Relaxed surfaces of Hf5N4 (P-3m1)

Miller indices refer to the conventional cell with roughly a = 3.2 Å, c = 13.1 Å. A slab's termination, or an adsorbate's site, needn't be the most stable one. Unless it was free, the lattice is the bulk crystal's, which may come from another functional.

A (10-13) slab (25 Hf and 20 N atoms), relaxed in r2SCAN:
45
Lattice="3.2052 0 0 1.6026 15.443 0 0 0 24.9323" pbc="T T F"
N 1.603 1.769 7.524
Hf 3.205 3.307 7.552
N 3.205 14.031 7.726
Hf 3.205 0.208 7.781
N 3.205 10.906 7.793
N 3.205 7.714 7.917
Hf 1.603 12.457 7.945
Hf 1.603 6.181 8.097
Hf 1.603 9.318 8.073
N 3.206 0.301 9.895
Hf 1.603 1.92 9.872
Hf 3.205 10.954 10.144
N 1.603 12.577 10.084
Hf 3.206 14.177 10.064
Hf 3.205 7.768 10.245
N 1.603 9.362 10.242
N 1.603 6.19 10.331
Hf 3.205 4.542 10.36
Hf 3.206 0.39 12.191
N 3.205 14.228 12.311
N 3.205 11.067 12.427
Hf 1.603 12.666 12.367
N 3.205 7.845 12.505
Hf 1.603 9.456 12.466
N 3.205 4.683 12.621
Hf 1.602 6.246 12.565
Hf 1.602 3.078 12.741
N 1.602 12.721 14.602
Hf 3.205 14.37 14.572
N 1.602 9.549 14.69
Hf 3.205 11.143 14.687
N 1.602 6.334 14.848
Hf 3.205 7.957 14.789
Hf 3.205 4.735 14.868
N 1.602 3.168 15.037
Hf 3.205 1.548 15.06
Hf 1.602 12.73 16.835
Hf 1.602 9.593 16.86
Hf 1.602 6.454 16.987
N 3.205 11.197 17.016
N 3.205 8.005 17.139
Hf 1.602 3.26 17.151
N 3.205 4.88 17.207
Hf 1.603 0.161 17.38
N 3.205 1.7 17.408

A (10-14) slab (25 Hf and 20 N atoms), relaxed in r2SCAN:
45
Lattice="3.2052 0 0 0 17.1003 0 0 0 24.6205" pbc="T T F"
Hf 1.603 5.424 7.613
N 0 6.989 7.607
N 0 10.155 7.878
Hf 1.603 8.555 7.952
Hf 1.603 11.669 8.257
N 0 13.26 8.255
Hf 1.603 14.846 8.533
N 0 16.417 8.466
Hf 1.603 0.839 8.667
Hf 0 3.503 9.543
N 1.603 5.14 9.735
Hf 0 6.705 9.896
N 1.603 8.296 10.101
Hf 0 9.904 10.216
N 1.603 11.505 10.41
Hf 0 13.089 10.591
N 1.603 14.653 10.665
Hf 0 16.253 10.823
Hf 1.603 1.707 11.655
N 0 3.323 11.804
Hf 1.603 4.887 11.932
N 0 6.488 12.143
Hf 1.603 8.089 12.31
N 0 9.689 12.477
Hf 1.603 11.291 12.689
N 0 12.855 12.817
Hf 1.603 14.47 12.965
Hf 0 17.025 13.798
N 1.603 1.524 13.955
Hf 0 3.089 14.03
N 1.603 4.672 14.21
Hf 0 6.274 14.405
N 1.603 7.881 14.52
Hf 0 9.472 14.725
N 1.603 11.038 14.885
Hf 0 12.675 15.078
Hf 1.603 15.339 15.954
Hf 1.603 1.332 16.087
N 0 16.861 16.155
N 0 2.918 16.365
Hf 1.603 4.508 16.363
N 0 6.022 16.743
Hf 1.603 7.622 16.669
N 0 9.189 17.014
Hf 1.603 10.753 17.008

A (10-12) slab (20 Hf and 16 N atoms), relaxed in r2SCAN:
36
Lattice="3.2052 0 0 0 14.1407 0 0 0 25.3516" pbc="T T F"
Hf 0 3.776 7.567
N 1.603 2.381 7.769
Hf 0 0.917 8.365
N 1.603 13.477 8.558
Hf 0 12.008 9.009
N 1.603 10.436 9.17
Hf 0 8.914 9.608
N 1.603 7.392 9.838
Hf 0 5.788 10.05
Hf 1.603 3.018 10.073
N 0 1.412 10.439
Hf 1.603 14.046 10.856
N 0 12.449 11.046
Hf 1.603 10.898 11.498
N 0 9.292 11.637
Hf 1.603 7.719 12.074
N 0 6.179 12.255
Hf 0 1.887 12.661
Hf 1.603 4.626 12.691
N 1.603 0.333 13.096
Hf 0 12.934 13.277
N 1.603 11.361 13.714
Hf 0 9.755 13.854
N 1.603 8.204 14.306
Hf 0 6.607 14.496
N 1.603 5.101 14.912
Hf 1.603 0.724 15.302
Hf 0 3.494 15.279
N 0 13.262 15.514
Hf 1.603 11.739 15.744
N 0 10.217 16.181
Hf 1.603 8.645 16.342
N 0 7.176 16.794
Hf 1.603 5.596 16.987
N 0 4.131 17.583
Hf 1.603 2.736 17.784

A (10-15) slab (30 Hf and 24 N atoms), relaxed in r2SCAN:
54
Lattice="3.2052 0 0 1.6026 19.0202 0 0 0 27.0771" pbc="T T F"
Hf 1.603 4.816 7.681
N 3.205 6.336 7.811
Hf 1.603 7.833 8.344
N 3.205 9.432 8.457
Hf 1.603 10.893 8.979
N 3.205 12.47 9.141
Hf 3.205 2.6 9.36
Hf 1.603 14.013 9.59
N 1.602 4.216 9.722
N 3.206 15.579 9.691
Hf 3.205 5.766 10.086
Hf 1.603 17.067 10.055
N 1.603 7.349 10.42
Hf 3.206 8.915 10.761
N 1.603 10.487 11.083
Hf 1.602 0.581 11.226
Hf 3.206 12.036 11.45
N 3.205 2.177 11.583
N 1.603 13.582 11.685
Hf 1.603 3.709 11.85
Hf 3.205 15.156 12.019
N 3.205 5.282 12.316
Hf 1.603 6.886 12.567
N 3.205 8.431 12.993
Hf 1.602 17.586 13.127
Hf 1.603 10.02 13.319
N 1.603 0.158 13.439
N 3.205 11.551 13.638
Hf 3.205 1.688 13.758
Hf 1.603 13.143 13.95
N 1.603 3.278 14.084
Hf 3.205 4.823 14.51
N 1.603 6.427 14.761
Hf 3.205 15.573 15.058
Hf 3.205 8 15.227
N 1.602 17.147 15.392
N 1.602 9.531 15.494
Hf 3.205 18.693 15.627
Hf 3.205 11.128 15.851
N 3.205 1.222 15.994
Hf 1.602 2.794 16.316
N 3.205 4.36 16.657
Hf 1.603 5.943 16.991
Hf 1.603 13.662 17.022
N 3.205 7.493 17.355
N 3.205 15.15 17.386
Hf 1.602 16.716 17.487
Hf 1.602 9.109 17.717
N 3.205 18.259 17.936
Hf 3.205 0.816 18.098
N 1.603 2.276 18.62
Hf 3.205 3.876 18.733
N 1.602 5.373 19.266
Hf 3.205 6.893 19.396

A (10-16) slab (30 Hf and 24 N atoms), relaxed in r2SCAN:
54
Lattice="3.2052 0 0 0 21.1311 0 0 0 27.2476" pbc="T T F"
Hf 1.603 4.253 7.697
N 0 5.751 7.971
Hf 1.603 7.194 8.643
N 0 8.772 8.891
Hf 0 1.935 9.177
Hf 1.603 10.164 9.549
N 1.603 3.465 9.677
N 0 11.715 9.874
Hf 0 4.963 10.187
Hf 1.603 13.206 10.455
N 1.603 6.505 10.667
N 0 14.745 10.717
Hf 1.603 20.809 10.822
Hf 0 8.021 11.136
Hf 1.603 16.208 11.178
N 0 1.225 11.357
N 1.603 9.574 11.592
Hf 1.603 2.732 11.744
Hf 0 11.074 12.154
N 0 4.27 12.354
N 1.603 12.604 12.476
Hf 0 18.6 12.592
Hf 1.603 5.857 12.762
N 1.603 20.183 12.947
Hf 0 14.138 13
N 0 7.352 13.327
Hf 0 0.54 13.458
Hf 1.603 8.906 13.789
N 1.603 2.094 13.92
Hf 1.603 16.439 14.247
N 0 10.394 14.301
Hf 0 3.589 14.486
Hf 1.603 11.976 14.656
N 0 17.972 14.772
N 1.603 5.175 14.893
Hf 1.603 19.502 15.093
Hf 0 6.714 15.504
N 0 21.002 15.655
N 1.603 8.22 15.89
Hf 1.603 1.424 16.112
Hf 0 14.368 16.07
Hf 0 9.768 16.425
N 1.603 15.831 16.53
N 0 2.94 16.581
Hf 0 17.37 16.793
Hf 1.603 4.482 17.061
N 1.603 18.861 17.373
N 0 5.98 17.57
Hf 0 20.412 17.698
Hf 1.603 7.511 18.07
N 1.603 0.673 18.356
Hf 0 2.251 18.604
N 1.603 3.695 19.277
Hf 0 5.193 19.551

A (10-17) slab (35 Hf and 28 N atoms), relaxed in r2SCAN:
63
Lattice="3.2052 0 0 1.6026 23.3814 0 0 0 28.8572" pbc="T T F"
Hf 1.603 3.754 7.743
N 3.205 5.218 8.135
Hf 1.603 6.612 8.896
Hf 3.205 1.334 9.085
N 3.205 8.162 9.261
N 1.603 2.826 9.657
Hf 1.603 9.512 10.004
Hf 3.205 4.279 10.295
N 3.205 11.03 10.429
Hf 3.205 22.355 10.551
N 1.603 5.791 10.854
N 3.205 0.477 11.135
Hf 1.603 12.472 11.112
Hf 3.205 7.258 11.453
N 3.205 13.989 11.489
Hf 1.603 1.936 11.685
N 1.603 8.775 12
Hf 1.603 19.99 12.025
Hf 1.603 15.412 12.051
N 3.205 3.43 12.395
Hf 3.205 10.228 12.656
N 3.205 21.513 12.664
Hf 1.603 4.991 12.903
N 1.603 11.732 13.088
Hf 1.603 22.981 13.16
N 3.205 6.43 13.579
Hf 3.205 17.68 13.643
Hf 3.205 13.22 13.719
N 1.603 1.122 13.847
N 1.603 19.226 14.108
Hf 1.603 7.948 14.151
Hf 3.205 2.62 14.429
N 3.205 9.396 14.749
Hf 3.205 20.674 14.706
N 1.603 4.119 15.01
Hf 1.603 15.402 15.138
Hf 1.603 10.942 15.214
N 1.603 22.192 15.278
Hf 3.205 5.641 15.697
N 3.205 16.89 15.77
Hf 1.603 0.249 15.954
N 1.603 7.109 16.193
Hf 1.603 18.394 16.201
N 3.205 1.811 16.462
Hf 3.205 8.632 16.833
Hf 3.205 13.21 16.806
N 3.205 19.848 16.857
Hf 1.603 3.304 17.172
N 1.603 14.633 17.368
Hf 1.603 21.364 17.404
N 3.205 4.764 17.722
Hf 3.205 16.15 17.745
N 3.205 22.831 18.003
Hf 1.603 6.267 18.306
N 1.603 17.592 18.428
Hf 3.205 0.962 18.563
Hf 3.205 19.11 18.853
N 1.603 2.414 19.2
N 1.603 20.46 19.596
Hf 3.205 3.907 19.772
Hf 3.205 22.01 19.961
N 3.205 0.023 20.722
Hf 1.603 1.487 21.114

A (0001) slab (5 Hf and 4 N atoms), relaxed in r2SCAN:
9
Lattice="3.2052 0 0 -1.6026 2.7758 0 0 0 25.4816" pbc="T T F"
Hf 0 1.851 7.539
N 0 0 8.853
Hf 1.603 0.925 10.091
N 0 1.851 11.435
Hf 0 0 12.741
N 1.603 0.925 14.046
Hf 0 1.851 15.391
N 0 0 16.628
Hf 1.603 0.925 17.943

A (10-19) slab (40 Hf and 32 N atoms), relaxed in r2SCAN with the first 44 atoms held:
72
Lattice="3.2052 0 0 1.6026 28.1647 0 0 0 29.8515" pbc="T T F"
Hf 3.205 6.005 11.721
Hf 1.603 11.326 11.923
N 3.205 24.987 12.115
N 3.205 2.117 12.266
N 1.603 7.432 12.458
N 3.205 12.726 12.609
Hf 3.205 21.081 12.627
Hf 1.603 26.388 12.802
Hf 1.603 3.543 13.003
Hf 3.205 8.864 13.204
Hf 1.603 14.17 13.379
N 1.603 22.525 13.397
N 3.205 27.819 13.548
N 3.205 4.97 13.74
N 1.603 10.264 13.891
Hf 1.603 18.619 13.909
Hf 3.205 23.925 14.084
Hf 3.205 1.081 14.285
Hf 1.603 6.401 14.486
Hf 3.205 11.708 14.661
N 3.205 20.063 14.679
N 1.603 25.357 14.83
N 1.603 2.508 15.022
N 3.205 7.802 15.173
Hf 3.205 16.156 15.191
Hf 1.603 21.463 15.366
Hf 3.205 26.784 15.567
Hf 3.205 3.939 15.768
Hf 1.603 9.246 15.943
N 1.603 17.6 15.96
N 3.205 22.895 16.112
N 3.205 0.046 16.303
N 1.603 5.34 16.455
Hf 1.603 13.694 16.472
Hf 3.205 19.001 16.647
Hf 1.603 24.321 16.848
Hf 1.603 1.477 17.05
Hf 3.205 6.784 17.225
N 3.205 15.138 17.242
N 1.603 20.433 17.394
N 3.205 25.748 17.585
N 3.205 2.878 17.736
Hf 1.603 16.539 17.929
Hf 3.205 21.859 18.13
Hf 1.603 2.865 7.718
N 3.205 4.306 8.244
Hf 3.205 0.35 8.796
Hf 1.603 5.617 9.144
N 1.603 1.752 9.567
N 3.205 7.14 9.654
Hf 3.205 26.038 10.102
Hf 3.205 3.155 10.278
Hf 1.603 8.409 10.534
N 1.603 27.45 10.831
N 1.603 4.574 11.038
N 3.205 9.922 11.102
Hf 1.603 23.563 11.4
Hf 1.603 0.68 11.49
Hf 1.603 27.184 18.361
Hf 1.603 4.302 18.452
N 3.205 17.943 18.749
N 1.603 23.291 18.813
N 1.603 0.415 19.021
Hf 1.603 19.456 19.317
Hf 3.205 24.71 19.573
Hf 3.205 1.827 19.749
N 3.205 20.725 20.198
N 1.603 26.113 20.285
Hf 1.603 22.248 20.707
Hf 3.205 27.514 21.056
N 3.205 23.559 21.608
Hf 1.603 24.999 22.134
